Relaxed structures: P4/mbm V3B2(110) on Fddd InOF(101)

2 cells of V3B2(110) on 1 of InOF(101), with [001] along [10-1]; the film is strained by +4.1% and +3.3% in the plane and −1.6% along its normal. The learned potential PET-MAD placed the film on the substrate, for up to three pairs of terminations. DFT then relaxed up to 6 Å on each side of the interface, with the rest of the substrate held and the rest of the film rigid, and the same atoms of each slab alone.

The interface (24 B, 28 F, 28 In, 28 O and 36 V atoms), relaxed in r2SCAN+rVV10:
144
Lattice="6.2058 0 0 0 8.3899 0 0 0 46.08" pbc="T T F"
F 1.407 7.461 7.109
O 1.524 2.11 7.696
O 4.692 8.335 7.721
F 0.924 5.066 8.139
F 4.142 5.061 8.059
In 2.68 0.334 8.311
In 5.905 6.764 8.368
In 5.845 1.601 8.54
In 2.551 3.737 8.498
O 3.877 2.126 9.167
O 0.791 0.035 9.368
F 3.122 7.164 9.783
F 0.128 3.18 9.925
O 5.745 6.26 10.477
O 2.623 4.21 10.555
In 3.798 2.514 11.326
In 3.789 5.898 11.332
F 2.329 0.997 11.418
F 5.34 1.059 11.351
In 0.668 4.62 11.389
In 0.7 7.971 11.376
O 4.914 4.21 12.143
O 1.826 6.287 12.152
F 1.24 3.146 12.801
F 4.343 7.341 12.801
O 0.642 0 13.458
O 3.745 2.098 13.458
In 4.895 0.418 14.251
In 1.792 1.679 14.251
In 4.895 3.776 14.251
F 0.24 5.244 14.251
F 3.343 5.244 14.251
In 1.792 6.711 14.251
O 2.942 0 15.044
O 6.045 2.098 15.044
F 2.344 3.146 15.701
F 5.447 7.341 15.701
O 4.848 4.195 16.358
O 1.745 6.292 16.358
F 1.344 1.049 17.151
F 4.447 1.049 17.151
In 5.998 2.516 17.151
In 2.895 4.613 17.151
In 5.998 5.874 17.151
In 2.895 7.971 17.151
O 0.943 4.195 17.944
O 4.045 6.292 17.944
F 3.447 3.146 18.601
F 0.344 7.341 18.601
O 2.849 0 19.258
O 5.952 2.098 19.258
In 0.896 0.418 20.051
In 3.999 1.679 20.051
In 0.896 3.776 20.051
F 2.447 5.244 20.051
F 5.55 5.244 20.051
In 3.999 6.711 20.051
O 5.149 0 20.844
O 2.046 2.098 20.844
F 4.551 3.146 21.501
F 1.448 7.341 21.501
O 0.863 4.208 22.173
O 3.961 6.333 22.205
F 0.439 1.138 22.818
In 2.019 2.518 22.936
In 5.118 4.605 22.916
In 2.006 5.89 22.932
In 5.185 8.016 22.925
F 3.502 0.953 23.027
O 3.164 4.224 23.737
O 0.026 6.277 23.794
F 5.595 3.179 24.52
F 2.248 7.445 24.577
O 5.244 0.259 25.04
O 2.015 2.035 25.059
In 3.299 0.514 25.707
In 3.344 3.705 25.783
In 0.249 6.912 25.799
F 1.886 5.334 26.007
In 0.155 1.839 26.198
F 3.972 6.543 26.732
F 6.02 4.272 26.811
O 2.169 8.348 27.483
O 3.998 1.443 27.759
V 2.379 5.449 28.002
V 5.398 5.682 28.088
V 3.788 3.439 28.442
V 0.797 3.548 28.419
V 0.712 7.643 28.459
V 3.877 7.685 28.477
V 2.382 1.336 29.035
V 5.44 1.358 29.116
B 0.814 5.579 29.574
B 3.895 5.587 29.603
B 0.797 0.431 30.435
B 0.815 2.304 30.409
V 5.475 4.074 30.438
B 3.89 0.441 30.47
B 3.903 2.303 30.471
V 2.347 4.063 30.459
V 2.349 7.058 30.475
V 5.447 7.078 30.506
B 0.793 5.564 31.35
B 3.896 5.566 31.36
V 2.347 1.368 31.847
V 5.461 1.379 31.848
V 0.797 3.461 32.428
V 3.906 3.463 32.433
V 0.796 7.667 32.441
V 3.9 7.668 32.441
V 2.351 5.556 33.009
V 5.453 5.56 33.009
B 0.8 1.367 33.532
B 3.903 1.367 33.532
V 2.351 2.865 34.41
V 5.454 2.865 34.41
B 0.799 4.633 34.401
B 3.902 4.633 34.401
B 0.8 6.491 34.402
B 3.903 6.491 34.402
V 2.352 8.262 34.411
V 5.455 8.262 34.411
B 0.801 1.369 35.303
B 3.903 1.369 35.303
V 2.352 5.562 35.79
V 5.455 5.562 35.79
V 0.801 3.481 36.398
V 3.904 3.481 36.398
V 0.8 7.645 36.394
V 3.903 7.645 36.394
V 2.353 1.368 37.039
V 5.456 1.368 37.039
B 0.8 5.564 37.382
B 3.903 5.564 37.382
B 0.8 0.462 38.242
B 3.903 0.462 38.242
B 0.801 2.274 38.244
B 3.904 2.274 38.244
V 2.354 4.143 38.368
V 5.456 4.143 38.368
V 2.352 6.988 38.37
V 5.455 6.988 38.37
B 0.803 5.566 39.053
B 3.906 5.566 39.053

The strained slab of P4/mbm V3B2(110) alone (24 B and 36 V atoms), relaxed in r2SCAN+rVV10:
60
Lattice="6.2058 0 0 0 8.3899 0 0 0 24" pbc="T T F"
V 2.383 5.61 6.502
V 5.486 5.61 6.502
V 0.832 3.61 6.883
V 3.935 3.61 6.883
V 0.832 7.608 6.883
V 3.935 7.608 6.883
V 2.383 1.414 7.536
V 5.486 1.414 7.536
B 0.832 5.609 8.043
B 3.935 5.609 8.043
B 0.832 0.481 8.841
B 3.935 0.481 8.841
B 0.832 2.348 8.841
B 3.935 2.348 8.841
V 2.383 4.105 8.898
V 5.486 4.105 8.898
V 2.383 7.113 8.898
V 5.486 7.113 8.898
B 0.832 5.609 9.804
B 3.935 5.609 9.804
V 2.383 1.414 10.276
V 5.486 1.414 10.276
V 0.832 3.5 10.86
V 3.935 3.5 10.86
V 0.832 7.718 10.861
V 3.935 7.718 10.861
V 2.383 5.609 11.444
V 5.486 5.609 11.444
B 0.832 1.414 11.961
B 3.935 1.414 11.961
V 2.383 2.912 12.839
V 5.486 2.912 12.839
B 0.832 4.679 12.83
B 3.934 4.679 12.83
B 0.832 6.537 12.831
B 3.935 6.537 12.831
V 2.384 8.309 12.84
V 5.487 8.309 12.84
B 0.833 1.415 13.732
B 3.935 1.415 13.732
V 2.384 5.609 14.218
V 5.487 5.609 14.218
V 0.833 3.528 14.827
V 3.936 3.528 14.827
V 0.832 7.691 14.823
V 3.935 7.691 14.823
V 2.385 1.415 15.468
V 5.488 1.415 15.468
B 0.832 5.61 15.811
B 3.935 5.61 15.811
B 0.832 0.508 16.671
B 3.935 0.508 16.671
B 0.833 2.32 16.673
B 3.936 2.32 16.673
V 2.386 4.19 16.797
V 5.488 4.19 16.797
V 2.384 7.035 16.798
V 5.487 7.035 16.798
B 0.835 5.612 17.482
B 3.938 5.612 17.482

The interface (24 B, 28 F, 28 In, 28 O and 36 V atoms), relaxed in r2SCAN+rVV10:
144
Lattice="6.2058 0 0 0 8.3899 0 0 0 46.08" pbc="T T F"
F 1.407 7.461 6.661
O 1.524 2.11 7.248
O 4.692 8.335 7.274
F 4.142 5.061 7.612
F 0.924 5.066 7.691
In 2.68 0.334 7.863
In 5.905 6.764 7.92
In 5.845 1.601 8.093
In 2.551 3.737 8.05
O 3.877 2.126 8.719
O 0.791 0.035 8.921
F 3.122 7.164 9.335
F 0.128 3.18 9.477
O 5.745 6.26 10.029
O 2.623 4.21 10.107
F 5.34 1.059 10.904
In 3.798 2.514 10.879
In 0.668 4.62 10.942
In 3.789 5.898 10.885
In 0.7 7.971 10.928
F 2.329 0.997 10.971
O 4.914 4.21 11.695
O 1.826 6.287 11.704
F 1.24 3.146 12.353
F 4.343 7.341 12.353
O 0.642 0 13.01
O 3.745 2.098 13.01
In 4.895 0.418 13.803
In 1.792 1.679 13.803
In 4.895 3.776 13.803
F 0.24 5.244 13.803
F 3.343 5.244 13.803
In 1.792 6.711 13.803
O 2.942 0 14.596
O 6.045 2.098 14.596
F 2.344 3.146 15.254
F 5.447 7.341 15.254
O 4.848 4.195 15.91
O 1.745 6.292 15.91
F 1.344 1.049 16.703
F 4.447 1.049 16.703
In 5.998 2.516 16.703
In 2.895 4.613 16.703
In 5.998 5.874 16.703
In 2.895 7.971 16.703
O 0.943 4.195 17.496
O 4.045 6.292 17.496
F 3.447 3.146 18.153
F 0.344 7.341 18.153
O 2.849 0 18.811
O 5.952 2.098 18.811
In 0.896 0.418 19.604
In 3.999 1.679 19.604
In 0.896 3.776 19.604
F 2.447 5.244 19.604
F 5.55 5.244 19.604
In 3.999 6.711 19.604
O 5.149 0 20.396
O 2.046 2.098 20.396
F 4.551 3.146 21.053
F 1.448 7.341 21.053
O 0.837 4.183 21.693
O 3.927 6.324 21.741
F 0.383 1.156 22.301
In 1.99 5.826 22.438
In 1.979 2.514 22.548
In 5.063 4.627 22.475
In 5.179 8.005 22.459
F 3.421 0.852 22.611
O 0.052 6.301 23.2
O 3.106 4.194 23.364
F 5.714 3.232 23.896
F 2.206 7.167 24.271
O 5.192 0.158 24.564
O 1.885 1.835 24.585
In 3.216 0.36 25.159
F 4.463 5.831 25.157
In 0.115 6.745 25.273
In 0.012 1.933 25.54
In 3.248 4.107 25.619
F 1.211 5.003 25.597
O 0.589 8.002 26.798
F 3.398 7.467 26.929
O 3.263 1.52 26.979
V 4.711 2.488 27.809
V 1.869 2.453 27.87
V 0.244 0.393 28.357
V 3.314 0.32 28.467
B 1.741 4.415 29.022
B 4.85 4.401 29.007
B 4.863 1.249 29.73
V 3.3 5.929 29.74
B 1.743 7.813 29.747
B 4.895 7.818 29.72
B 1.748 1.244 29.755
V 0.193 3.011 29.781
V 3.281 3.003 29.802
V 0.199 5.915 29.755
B 1.748 4.519 30.717
B 4.848 4.521 30.705
V 0.201 0.32 31.159
V 3.309 0.331 31.162
V 1.748 6.612 31.695
V 4.857 6.613 31.691
V 1.747 2.417 31.767
V 4.859 2.415 31.763
V 0.197 4.524 32.33
V 3.302 4.529 32.334
B 1.75 0.31 32.835
B 4.856 0.31 32.834
V 0.198 1.837 33.717
V 3.301 1.837 33.717
B 1.75 3.61 33.716
B 4.853 3.61 33.716
B 1.751 5.454 33.718
B 4.854 5.454 33.718
V 0.199 7.227 33.718
V 3.302 7.227 33.718
B 1.75 0.317 34.605
B 4.853 0.317 34.605
V 0.199 4.537 35.1
V 3.302 4.537 35.1
V 1.75 2.415 35.647
V 4.853 2.415 35.647
V 1.75 6.616 35.748
V 4.853 6.616 35.748
V 0.199 0.32 36.271
V 3.302 0.32 36.271
B 1.75 4.538 36.733
B 4.853 4.538 36.733
B 1.751 1.273 37.642
B 4.854 1.273 37.642
V 0.2 2.999 37.621
V 3.303 2.999 37.621
V 0.198 5.906 37.711
V 3.301 5.906 37.711
B 1.752 7.819 37.731
B 4.854 7.819 37.731
B 1.75 4.435 38.432
B 4.853 4.435 38.432
V 0.2 0.515 38.935
V 3.303 0.515 38.935
V 1.752 2.514 39.498
V 4.855 2.514 39.498

The strained slab of P4/mbm V3B2(110) alone (24 B and 36 V atoms), relaxed in r2SCAN+rVV10:
60
Lattice="6.2058 0 0 0 8.3899 0 0 0 25.6" pbc="T T F"
V 1.717 2.368 6.959
V 4.82 2.368 6.959
V 0.165 0.569 7.519
V 3.268 0.569 7.519
B 1.717 4.474 8.126
B 4.82 4.474 8.126
V 0.165 5.953 8.822
V 3.268 5.953 8.822
B 1.717 7.857 8.785
B 4.82 7.857 8.785
B 1.717 1.306 8.872
B 4.82 1.306 8.872
V 0.165 3.074 8.867
V 3.268 3.074 8.867
B 1.717 4.569 9.815
B 4.82 4.569 9.815
V 0.165 0.376 10.242
V 3.268 0.376 10.242
V 1.717 2.473 10.847
V 4.82 2.473 10.847
V 1.717 6.667 10.77
V 4.82 6.667 10.77
V 0.166 4.581 11.42
V 3.268 4.581 11.42
B 1.717 0.363 11.92
B 4.82 0.363 11.92
V 0.165 1.89 12.802
V 3.268 1.89 12.802
B 1.717 3.663 12.8
B 4.82 3.663 12.8
B 1.717 5.507 12.802
B 4.82 5.507 12.802
V 0.166 7.279 12.802
V 3.269 7.279 12.802
B 1.717 0.37 13.689
B 4.819 0.37 13.689
V 0.166 4.59 14.184
V 3.269 4.59 14.184
V 1.717 2.468 14.732
V 4.82 2.468 14.732
V 1.717 6.669 14.832
V 4.82 6.669 14.832
V 0.165 0.372 15.356
V 3.268 0.372 15.356
B 1.716 4.591 15.817
B 4.819 4.591 15.817
B 1.718 1.325 16.726
B 4.82 1.325 16.726
V 0.166 3.052 16.705
V 3.269 3.052 16.705
V 0.165 5.959 16.795
V 3.268 5.959 16.795
B 1.718 7.872 16.815
B 4.821 7.872 16.815
B 1.716 4.487 17.516
B 4.819 4.487 17.516
V 0.166 0.568 18.02
V 3.269 0.568 18.02
V 1.719 2.566 18.582
V 4.822 2.566 18.582
